Relaxed structures from a DFT study of these cases:
- the reaction Co* + Cl* + H(Me2amd)(g) → Co(Me2amd)* + HCl(g) (Me2amd = N,N'-dimethylacetamidinate) at a top Co atom (originally bonded to 5 Cl) on CoCl2(10-14)
- the reaction Co(Me2amd)* + Cl* → Co vacancy + CoCl(Me2amd)(g) (Me2amd = N,N'-dimethylacetamidinate) at a top Co atom (originally bonded to 5 Cl) on CoCl2(10-14)
- the reaction Co* + 2 Cl* → Co vacancy + CoCl2(g) at a top Co atom (originally bonded to 5 Cl) on CoCl2(10-14)
- the reaction Co* + 2 Cl* + H(Me2amd)(g) → Co vacancy + CoCl(Me2amd)(g) + HCl(g) (Me2amd = N,N'-dimethylacetamidinate) at a top Co atom (originally bonded to 5 Cl) on CoCl2(10-14)
- the etch reaction CoCl2(s) + H(Me2amd)(g) → CoCl(Me2amd)(g) + HCl(g) (Me2amd = N,N'-dimethylacetamidinate) of bulk CoCl2 (R-3m)
- a top Co atom (originally bonded to 5 Cl) carrying 1 Me2amd (the surface has 1 Cl fewer; Me2amd = N,N'-dimethylacetamidinate) on CoCl2(10-14)

They can include metastable forms and reference structures, such as a clean host or a free molecule. Learned potentials proposed many of the starting structures, and made any amorphous part.

A slab (C4Cl47Co24H9N2, net moment 72 μB), relaxed in r2SCAN+rVV10 with the first 18 atoms held:
86
Lattice="12.6963 0 0 4.9352 11.6979 0 0 0 27.5" pbc="T T F"
Cl 12.586 0.162 6.004
Cl 2.826 2.115 6
Cl 5.766 4.064 6.002
Cl 8.706 6.013 6.003
Cl 11.646 7.96 6.004
Cl 14.584 9.909 6.005
Cl 7.898 0.851 6.411
Cl 10.836 2.801 6.411
Cl 13.774 4.753 6.413
Cl 4.016 6.702 6.414
Cl 6.955 8.65 6.414
Cl 9.894 10.598 6.411
Co 10.335 0.365 6.519
Co 13.272 2.317 6.518
Co 3.514 4.268 6.518
Co 6.454 6.216 6.52
Co 9.395 8.165 6.52
Co 12.332 10.114 6.519
Co 7.787 1.014 8.805
Co 10.733 2.955 8.821
Cl 3.37 4.466 8.849
Co 13.668 4.905 8.828
Co 3.909 6.857 8.824
Co 6.86 8.803 8.839
Co 9.789 10.758 8.829
Cl 10.197 0.573 8.86
Cl 5.399 1.413 8.872
Cl 13.129 2.515 8.858
Cl 8.347 3.372 8.852
Cl 11.289 5.312 8.888
Cl 6.318 6.42 8.851
Cl 14.225 7.264 8.911
Cl 9.269 8.375 8.853
Cl 4.479 9.207 8.931
Cl 12.202 10.327 8.856
Cl 7.402 11.149 8.925
Cl 7.718 1.129 11.236
Co 5.339 1.513 11.319
Cl 2.948 1.915 11.343
Cl 10.649 3.053 11.264
Co 8.265 3.495 11.276
Cl 5.868 3.906 11.291
Cl 13.602 4.973 11.272
Co 11.231 5.398 11.333
Cl 8.833 5.863 11.304
Cl 3.858 6.886 11.252
Cl 6.845 8.855 11.282
Cl 9.763 10.849 11.273
Co 14.185 7.322 11.362
Cl 11.788 7.781 11.37
Co 4.449 9.237 11.382
Co 7.369 11.22 11.389
Cl 14.747 9.71 11.466
Cl 4.983 11.593 11.544
H 9.536 0.951 13.154
Co 5.711 4.095 13.628
Co 8.702 6.064 13.64
Cl 5.305 1.663 13.739
Co 2.784 2.064 13.679
Cl 8.162 3.644 13.698
Co 11.723 7.928 13.714
Cl 11.123 5.496 13.755
Cl 14.105 7.347 13.781
Cl 4.438 9.073 13.765
Co 14.79 9.796 13.836
Cl 7.44 11.322 13.816
Co 4.959 11.517 14.008
C 9.744 0.958 14.222
Cl 13.257 2.186 14.226
Cl 3.476 4.231 14.204
Cl 6.452 6.23 14.201
Cl 9.465 8.174 14.229
Cl 12.504 10.026 14.373
H 10.232 1.907 14.462
N 15.576 11.536 14.53
H 8.788 0.904 14.752
C 15.96 11.458 15.867
N 17.23 11.268 15.992
H 13.996 11.273 16.697
C 14.985 11.63 16.985
H 6.268 11.007 17.089
H 9.958 0.993 17.236
C 5.196 11.07 17.262
H 4.874 10.137 17.736
H 15.317 11.104 17.879
H 12.765 0.197 17.954

A slab (C4Cl47Co24H9N2, net moment 72 μB), relaxed in r2SCAN+rVV10 with the first 18 atoms held:
86
Lattice="12.6963 0 0 4.9352 11.6979 0 0 0 27.5" pbc="T T F"
Cl 12.586 0.162 6.004
Cl 2.826 2.115 6
Cl 5.766 4.064 6.002
Cl 8.706 6.013 6.003
Cl 11.646 7.96 6.004
Cl 14.584 9.909 6.005
Cl 7.898 0.851 6.411
Cl 10.836 2.801 6.411
Cl 13.774 4.753 6.413
Cl 4.016 6.702 6.414
Cl 6.955 8.65 6.414
Cl 9.894 10.598 6.411
Co 10.335 0.365 6.519
Co 13.272 2.317 6.518
Co 3.514 4.268 6.518
Co 6.454 6.216 6.52
Co 9.395 8.165 6.52
Co 12.332 10.114 6.519
Co 7.789 1.006 8.815
Co 10.733 2.968 8.81
Co 13.668 4.92 8.825
Co 3.903 6.857 8.81
Co 6.851 8.812 8.836
Cl 4.458 9.238 8.803
Co 9.779 10.756 8.842
Cl 10.201 0.569 8.858
Cl 5.399 1.398 8.87
Cl 13.136 2.522 8.852
Cl 8.345 3.362 8.851
Cl 3.377 4.478 8.85
Cl 11.293 5.328 8.866
Cl 6.314 6.442 8.854
Cl 14.235 7.277 8.937
Cl 9.243 8.377 8.863
Cl 12.192 10.316 8.857
Cl 7.386 11.146 8.962
Co 4.377 9.394 11.139
Cl 7.731 1.1 11.236
Cl 10.67 3.063 11.225
Cl 3.892 6.966 11.23
Co 5.362 1.495 11.32
Cl 2.973 1.932 11.301
Co 8.291 3.456 11.293
Cl 5.893 3.892 11.291
Cl 13.612 4.963 11.252
Co 11.231 5.4 11.316
Cl 8.824 5.849 11.296
Cl 11.791 7.776 11.349
Cl 6.719 8.897 11.328
Cl 9.736 10.834 11.292
Co 14.186 7.285 11.438
Co 7.364 11.25 11.46
Cl 14.802 9.681 11.568
Cl 4.938 11.63 11.568
H 4.046 8.196 13.402
Co 2.832 2.161 13.635
Co 5.824 4.059 13.64
Co 8.79 6.043 13.64
Cl 5.308 1.648 13.722
Cl 8.214 3.592 13.691
Cl 11.125 5.471 13.727
Co 11.771 7.963 13.697
Cl 14.036 7.268 13.813
Cl 7.326 11.481 13.844
Co 12.342 0.422 13.933
Cl 10.072 0.868 13.852
Co 14.716 10.307 13.871
Cl 13.297 2.563 14.003
Cl 3.594 4.295 14.199
Cl 9.509 8.176 14.223
Cl 6.558 6.19 14.253
H 5.475 8.694 14.323
Cl 12.463 10.097 14.301
C 4.387 8.589 14.356
N 16.457 9.885 14.619
H 4.137 7.827 15.101
N 17.296 11.578 15.85
C 16.828 10.378 15.863
H 13.194 1.538 16.766
H 15.994 8.736 16.955
C 12.748 0.589 17.054
C 4.025 9.534 17.093
H 4.992 9.078 17.327
H 0.779 0.019 17.637
H 11.879 0.796 17.685
H 16.431 10.144 17.947

A slab (C4Cl47Co24H9N2, net moment 70 μB), relaxed in r2SCAN+rVV10 with the first 18 atoms held:
86
Lattice="12.6963 0 0 4.9352 11.6979 0 0 0 27.5" pbc="T T F"
Cl 12.586 0.162 6.004
Cl 2.826 2.115 6
Cl 5.766 4.064 6.002
Cl 8.706 6.013 6.003
Cl 11.646 7.96 6.004
Cl 14.584 9.909 6.005
Cl 7.898 0.851 6.411
Cl 10.836 2.801 6.411
Cl 13.774 4.753 6.413
Cl 4.016 6.702 6.414
Cl 6.955 8.65 6.414
Cl 9.894 10.598 6.411
Co 10.335 0.365 6.519
Co 13.272 2.317 6.518
Co 3.514 4.268 6.518
Co 6.454 6.216 6.52
Co 9.395 8.165 6.52
Co 12.332 10.114 6.519
Co 7.791 1.015 8.808
Cl 5.403 1.423 8.849
Cl 13.13 2.512 8.845
Co 10.73 2.954 8.822
Cl 3.386 4.471 8.848
Co 13.671 4.906 8.821
Co 3.921 6.855 8.843
Co 6.846 8.811 8.833
Co 9.782 10.761 8.808
Cl 10.188 0.563 8.855
Cl 8.352 3.374 8.877
Cl 11.292 5.313 8.912
Cl 6.329 6.428 8.855
Cl 9.26 8.376 8.858
Cl 4.457 9.202 8.936
Cl 12.192 10.322 8.861
Cl 7.394 11.16 8.874
Cl 14.243 7.255 8.963
Cl 7.716 1.117 11.235
Cl 13.627 4.897 11.242
Cl 9.707 10.873 11.238
Co 5.328 1.542 11.273
Cl 2.935 1.954 11.301
Cl 10.661 3.003 11.255
Co 8.296 3.455 11.324
Cl 5.897 3.915 11.311
Cl 3.915 6.902 11.294
Cl 6.818 8.899 11.282
Co 7.326 11.261 11.322
Cl 4.937 11.662 11.338
Co 11.258 5.341 11.366
Cl 8.863 5.832 11.382
Co 14.224 7.233 11.433
Co 4.427 9.27 11.398
Cl 11.83 7.726 11.487
Cl 14.715 9.624 11.622
H 11.825 10.654 12.88
Co 2.88 2.189 13.641
Co 5.884 4.167 13.644
Co 12.611 0.23 13.671
Cl 5.256 1.661 13.691
Co 8.908 6.009 13.728
Cl 7.279 11.407 13.744
Cl 8.202 3.524 13.754
Cl 11.186 5.304 13.77
Cl 14.221 6.97 13.821
Co 12.038 7.839 13.839
Cl 4.406 9.393 13.812
Co 14.791 9.567 13.914
C 11.994 10.739 13.95
H 7.544 0 14.149
Cl 10.432 0.401 14.214
Cl 13.362 2.386 14.207
Cl 3.666 4.309 14.255
Cl 6.666 6.28 14.253
N 12.852 9.627 14.371
Cl 9.788 8.066 14.467
H 11.023 10.711 14.453
C 13.234 9.672 15.724
N 14.501 9.455 15.777
H 11.323 9.514 16.64
C 12.285 9.995 16.821
H 12.112 11.075 16.849
H 15.991 8.54 16.883
C 15.352 9.423 16.933
H 15.996 10.306 16.919
H 12.669 9.687 17.791
H 14.785 9.412 17.865

A slab (C4Cl47Co24H9N2, net moment 72 μB), relaxed in r2SCAN+rVV10 with the first 18 atoms held:
86
Lattice="12.6963 0 0 4.9352 11.6979 0 0 0 27.5" pbc="T T F"
Cl 12.586 0.162 6.004
Cl 2.826 2.115 6
Cl 5.766 4.064 6.002
Cl 8.706 6.013 6.003
Cl 11.646 7.96 6.004
Cl 14.584 9.909 6.005
Cl 7.898 0.851 6.411
Cl 10.836 2.801 6.411
Cl 13.774 4.753 6.413
Cl 4.016 6.702 6.414
Cl 6.955 8.65 6.414
Cl 9.894 10.598 6.411
Co 10.335 0.365 6.519
Co 13.272 2.317 6.518
Co 3.514 4.268 6.518
Co 6.454 6.216 6.52
Co 9.395 8.165 6.52
Co 12.332 10.114 6.519
Co 7.786 1.017 8.804
Co 10.733 2.956 8.819
Cl 8.346 3.374 8.846
Cl 3.368 4.467 8.849
Co 13.667 4.908 8.826
Co 3.911 6.857 8.826
Co 6.858 8.806 8.838
Co 9.789 10.759 8.828
Cl 10.196 0.573 8.86
Cl 5.398 1.413 8.868
Cl 13.13 2.516 8.858
Cl 11.289 5.315 8.884
Cl 6.319 6.422 8.851
Cl 14.226 7.266 8.909
Cl 9.268 8.376 8.853
Cl 4.478 9.208 8.933
Cl 12.201 10.328 8.856
Cl 7.403 11.151 8.926
Cl 7.718 1.132 11.231
Co 5.34 1.512 11.317
Cl 2.948 1.915 11.344
Cl 10.647 3.056 11.258
Co 8.262 3.502 11.268
Cl 5.866 3.907 11.289
Cl 13.602 4.972 11.268
Co 11.231 5.4 11.33
Cl 8.833 5.866 11.3
Cl 3.859 6.887 11.253
Cl 6.844 8.855 11.282
Cl 9.765 10.849 11.27
Co 14.186 7.323 11.361
Cl 11.788 7.783 11.371
Co 4.448 9.239 11.385
Co 7.372 11.217 11.394
Cl 14.746 9.71 11.474
Cl 4.983 11.597 11.538
H 9.571 0.952 13.114
Co 5.719 4.095 13.628
Co 8.706 6.069 13.638
Cl 5.309 1.66 13.736
Co 2.79 2.064 13.68
Cl 8.164 3.646 13.693
Co 11.73 7.923 13.718
Cl 11.123 5.495 13.754
Cl 14.109 7.337 13.775
Cl 4.441 9.075 13.775
Co 14.804 9.796 13.847
Cl 7.439 11.323 13.817
Co 4.951 11.531 13.994
C 9.753 0.964 14.186
Cl 13.266 2.196 14.23
Cl 3.485 4.229 14.21
Cl 6.457 6.233 14.198
Cl 9.47 8.178 14.226
H 10.232 1.916 14.433
Cl 12.517 10.014 14.392
N 15.577 11.544 14.52
H 8.784 0.912 14.692
C 15.96 11.495 15.864
N 17.229 11.31 15.986
H 13.995 11.288 16.671
C 10.027 0.004 16.957
H 9.889 1.075 17.128
H 5.868 10.248 17.16
C 5.256 11.151 17.219
H 1 0.3 17.342
H 15.285 11.251 17.893
H 17.31 11.087 18.1

A molecule (C4ClCoH9N2, net moment 3 μB), relaxed in r2SCAN+rVV10:
17
C4ClCoH9N2
Co 1.926 0.511 1.071
Cl 3.716 1.006 2.079
N 0.757 0.888 -0.46
C 0.55 1.679 -1.646
C -0.11 -0.038 -0.057
C -1.376 -0.358 -0.78
N 0.314 -0.617 1.063
C -0.408 -1.661 1.745
H 1.38 2.373 -1.758
H 0.505 1.063 -2.553
H -0.374 2.267 -1.596
H -2.015 0.527 -0.818
H -1.925 -1.168 -0.307
H -1.156 -0.632 -1.813
H -0.523 -2.559 1.128
H 0.146 -1.943 2.638
H -1.406 -1.337 2.063
